Relaxed point defects in Mg2NaGaTe4 (Pmn21)

Each is one defect in a periodic cell, named by the atoms that it adds and removes. Nearby atoms may have rearranged, and its site needn't be the most stable one. Unless it was free, the lattice is the bulk crystal's, which may come from another functional.

Ga in place of one Mg atom (Ga13Mg23Na12Te48, charge +1), relaxed in r2SCAN+rVV10:
96
Lattice="9.4953 7.6862 -7.3977 -9.4953 7.6862 -7.3977 0 15.3724 7.3977" pbc="T T T"
Te -0.001 14.234 -11.795
Mg -2.354 12.837 -11.109
Mg 2.339 12.826 -11.132
Ga 0.062 16.764 -11.131
Te -0.006 9.305 -8.495
Te 0.003 24.677 -8.497
Te 0.133 16.989 -8.444
Te -2.597 12.847 -8.323
Te 2.555 12.816 -8.341
Te 2.583 20.427 -8.274
Te -2.59 20.533 -8.344
Te -4.745 8.826 -8.123
Te 4.76 8.842 -8.114
Te -4.718 16.524 -8.12
Te 4.589 16.577 -8.111
Na -0.006 14.1 -7.467
Na -0.026 21.846 -7.471
Na 0 29.538 -7.471
Mg -7.081 10.221 -7.449
Mg -2.413 10.217 -7.416
Mg 2.406 10.191 -7.411
Mg 7.076 10.261 -7.394
Ga -4.751 13.993 -7.399
Ga 4.663 13.973 -7.383
Mg -2.389 17.931 -7.411
Ga 2.389 17.935 -7.394
Te -4.748 6.053 -4.793
Te 4.739 6.055 -4.803
Te -4.755 13.75 -4.775
Te 4.735 13.757 -4.783
Te -4.75 21.423 -4.794
Te 4.76 21.419 -4.766
Te -7.297 10.212 -4.653
Te 2.167 17.908 -4.744
Te -2.156 10.208 -4.629
Te 2.148 10.206 -4.629
Te 7.366 10.207 -4.586
Te -7.338 17.898 -4.641
Te -2.154 17.912 -4.642
Te 7.328 17.885 -4.635
Te -2.158 25.592 -4.632
Te 2.161 25.574 -4.635
Te -0.006 6.536 -4.429
Te 0.002 14.208 -4.442
Te -0.01 21.917 -4.436
Na -4.735 8.895 -3.806
Na 4.74 8.903 -3.782
Na -4.745 16.606 -3.794
Na 4.754 16.593 -3.757
Ga -0.025 16.728 -3.755
Na -4.746 24.278 -3.771
Na 4.754 24.284 -3.769
Mg -2.338 5.146 -3.725
Mg 2.331 5.154 -3.714
Ga -0.006 9.061 -3.697
Mg -7.158 12.816 -3.731
Mg -2.343 12.83 -3.73
Mg 2.336 12.819 -3.705
Mg 7.164 12.847 -3.724
Mg -7.165 20.521 -3.718
Mg -2.341 20.539 -3.706
Mg 7.184 20.51 -3.705
Mg 2.325 20.57 -3.729
Ga -0.003 24.451 -3.707
Te 0.032 17.018 -1.152
Te -0.022 1.649 -1.09
Te -0.035 9.307 -1.081
Te 2.602 20.514 -0.957
Te -2.637 5.233 -0.927
Te 2.587 5.172 -0.927
Te -2.594 12.841 -0.939
Te 2.588 12.831 -0.93
Te -6.91 20.533 -0.935
Te -2.598 20.512 -0.931
Te 6.912 20.527 -0.929
Te -4.78 16.468 -0.743
Te 4.749 16.511 -0.728
Na -0.001 6.455 -0.057
Na 0.007 14.162 -0.083
Na 0.001 21.826 -0.087
Mg -2.441 10.238 -0.004
Mg 2.407 10.205 -0.024
Ga -4.717 13.967 0.039
Ga 4.741 13.979 -0.005
Mg -7.091 17.914 -0.017
Mg -2.416 17.882 -0.043
Mg 2.43 17.903 0.004
Mg 7.086 17.902 -0.018
Ga -4.751 21.668 -0.01
Ga 4.754 21.674 -0.017
Te -2.158 17.896 2.741
Te 2.152 17.896 2.779
Te 0.016 6.533 2.996
Te 0 14.226 2.963
Ga 0.007 9.073 3.686
Ga -0.011 16.754 3.692

Mg in place of one Ga atom (Ga11Mg25Na12Te48, charge -1), relaxed in r2SCAN+rVV10:
96
Lattice="9.4953 7.6862 -7.3977 -9.4953 7.6862 -7.3977 0 15.3724 7.3977" pbc="T T T"
Te 0.001 14.062 -11.835
Mg -2.307 12.775 -11.136
Mg 2.307 12.773 -11.135
Mg -0.005 16.716 -11.1
Te -0.001 9.317 -8.496
Te -0.001 24.681 -8.492
Te -0.002 17.01 -8.365
Te -2.596 12.831 -8.342
Te 2.597 12.83 -8.343
Te -2.595 20.521 -8.343
Te 2.593 20.52 -8.345
Te -4.737 8.82 -8.155
Te 4.735 8.82 -8.156
Te -4.733 16.53 -8.123
Te 4.731 16.529 -8.125
Na 0.001 14.164 -7.497
Na 0 21.821 -7.484
Mg -7.058 10.241 -7.401
Mg -2.42 10.218 -7.42
Mg 2.419 10.217 -7.419
Mg 7.056 10.241 -7.4
Ga -4.74 13.996 -7.413
Ga 4.739 13.996 -7.412
Mg -2.379 17.901 -7.373
Mg 2.378 17.9 -7.375
Na 0.001 29.526 -7.43
Te -4.764 6.044 -4.793
Te 4.761 6.042 -4.793
Te -4.722 13.807 -4.796
Te 4.719 13.81 -4.795
Te -4.752 21.413 -4.796
Te 4.749 21.412 -4.797
Te -7.252 10.245 -4.685
Te 7.242 10.245 -4.683
Te -2.157 10.21 -4.633
Te 2.154 10.211 -4.633
Te -7.349 17.899 -4.64
Te -2.176 17.906 -4.58
Te 2.172 17.904 -4.583
Te 7.345 17.897 -4.64
Te -2.182 25.506 -4.633
Te 2.18 25.505 -4.634
Te -0.002 6.539 -4.438
Te -0.002 14.223 -4.423
Te -0.002 21.888 -4.428
Na -4.758 8.912 -3.785
Na 4.754 8.91 -3.781
Mg -7.125 12.802 -3.753
Mg 7.119 12.802 -3.751
Na -4.767 16.611 -3.757
Na 4.76 16.612 -3.754
Na -4.77 24.257 -3.786
Na 4.769 24.255 -3.788
Mg -2.345 5.156 -3.729
Mg 2.342 5.154 -3.731
Ga -0.001 9.071 -3.707
Mg -2.342 12.841 -3.725
Mg 2.339 12.842 -3.726
Ga -0.001 16.76 -3.707
Mg -7.165 20.519 -3.718
Mg -2.338 20.527 -3.704
Mg 2.335 20.526 -3.705
Mg 7.162 20.517 -3.718
Ga -0.001 24.42 -3.712
Te -0.001 1.635 -1.085
Te -0.002 9.3 -1.089
Te 0 16.992 -1.085
Te -2.597 5.174 -0.954
Te 2.598 5.173 -0.957
Te -2.591 12.84 -0.938
Te 2.589 12.841 -0.939
Te -6.903 20.527 -0.94
Te -2.591 20.532 -0.923
Te 2.593 20.531 -0.925
Te 6.904 20.527 -0.938
Te -4.748 16.515 -0.715
Te 4.747 16.515 -0.713
Na 0.001 6.438 -0.055
Na -0.001 14.143 -0.084
Na 0.002 21.843 -0.09
Mg -2.425 10.21 -0.026
Mg 2.422 10.211 -0.026
Ga -4.759 13.974 -0.016
Ga 4.757 13.974 -0.016
Mg -7.088 17.904 -0.013
Mg -2.409 17.904 -0.022
Mg 2.408 17.904 -0.022
Mg 7.087 17.904 -0.012
Ga -4.752 21.678 -0.002
Ga 4.752 21.677 -0.002
Te -2.151 17.899 2.759
Te 2.148 17.897 2.759
Te -0.003 6.519 2.995
Te -0.002 14.225 2.967
Ga -0.002 9.048 3.686
Ga -0.001 16.755 3.711

Na in place of one Mg atom (Ga12Mg23Na13Te48, charge -1), relaxed in r2SCAN+rVV10:
96
Lattice="9.4953 7.6862 -7.3977 -9.4953 7.6862 -7.3977 0 15.3724 7.3977" pbc="T T T"
Te 0.008 14.19 -11.868
Mg -2.31 12.819 -11.12
Mg 2.335 12.827 -11.103
Ga -0.057 16.716 -11.084
Te 0.013 9.308 -8.492
Te -0.105 16.933 -8.524
Te 0.003 24.691 -8.496
Te 2.567 20.692 -8.381
Te -2.575 12.823 -8.341
Te 2.642 12.842 -8.331
Te -2.574 20.47 -8.328
Te 4.931 16.426 -8.205
Te -4.74 8.82 -8.129
Te 4.742 8.805 -8.138
Te -4.773 16.479 -8.141
Na 0.029 14.14 -7.461
Na 2.473 17.882 -7.453
Na -0.015 21.838 -7.465
Na 0.006 29.483 -7.502
Mg -7.079 10.196 -7.385
Mg -2.402 10.207 -7.419
Mg 2.427 10.226 -7.425
Mg 7.103 10.154 -7.446
Ga -4.74 13.955 -7.416
Ga 4.84 13.975 -7.434
Mg -2.43 17.825 -7.409
Te -4.744 6.031 -4.802
Te 4.762 6.036 -4.782
Te -4.736 13.712 -4.81
Te 4.77 13.711 -4.809
Te -4.732 21.394 -4.796
Te 4.741 21.433 -4.812
Te 7.32 10.19 -4.683
Te -7.381 10.199 -4.613
Te -2.14 10.209 -4.64
Te 2.168 10.2 -4.644
Te -7.333 17.877 -4.632
Te -2.147 17.853 -4.612
Te 7.344 17.899 -4.636
Te -2.157 25.56 -4.63
Te 2.155 25.575 -4.638
Te 2.171 17.872 -4.498
Te 0.013 6.527 -4.434
Te 0.011 14.218 -4.398
Te 0.012 21.889 -4.413
Na -4.752 8.901 -3.808
Na 4.754 8.89 -3.791
Na -4.748 16.558 -3.75
Na 4.757 16.556 -3.787
Na -4.745 24.236 -3.789
Na 4.748 24.271 -3.786
Mg -2.324 5.145 -3.714
Mg 2.342 5.126 -3.725
Ga 0.014 9.061 -3.712
Mg -7.161 12.842 -3.711
Mg -2.32 12.83 -3.702
Mg 2.35 12.832 -3.734
Mg 7.165 12.797 -3.72
Mg -7.149 20.503 -3.727
Mg -2.317 20.478 -3.724
Mg 2.351 20.483 -3.699
Mg 7.141 20.522 -3.732
Ga 0.005 24.42 -3.709
Ga 0.035 16.755 -3.641
Te 0.034 1.576 -1.103
Te 0.046 9.294 -1.1
Te -0.012 16.948 -1.018
Te -2.535 5.064 -0.949
Te 2.597 5.12 -0.942
Te -2.592 12.836 -0.928
Te 2.619 12.825 -0.946
Te -6.887 20.517 -0.947
Te -2.569 20.541 -0.937
Te 2.595 20.518 -0.908
Te 6.899 20.518 -0.943
Te 4.777 16.485 -0.725
Te -4.7 16.568 -0.704
Na 0.005 6.441 -0.091
Na 0.018 14.095 -0.076
Na 0.018 21.834 -0.081
Mg -2.373 10.193 -0.034
Mg 2.43 10.207 -0.017
Ga -4.769 14.011 -0.046
Ga 4.786 13.951 -0.017
Mg -7.068 17.888 -0.026
Mg -2.387 17.928 0.012
Mg 2.426 17.873 -0.05
Mg 7.091 17.898 -0.019
Ga -4.736 21.661 -0.014
Ga 4.747 21.658 0.001
Te 2.178 17.877 2.747
Te -2.141 17.888 2.792
Te -0.016 6.53 2.948
Te 0.007 14.201 2.973
Ga -0.007 9.054 3.685
Ga 0.025 16.736 3.682
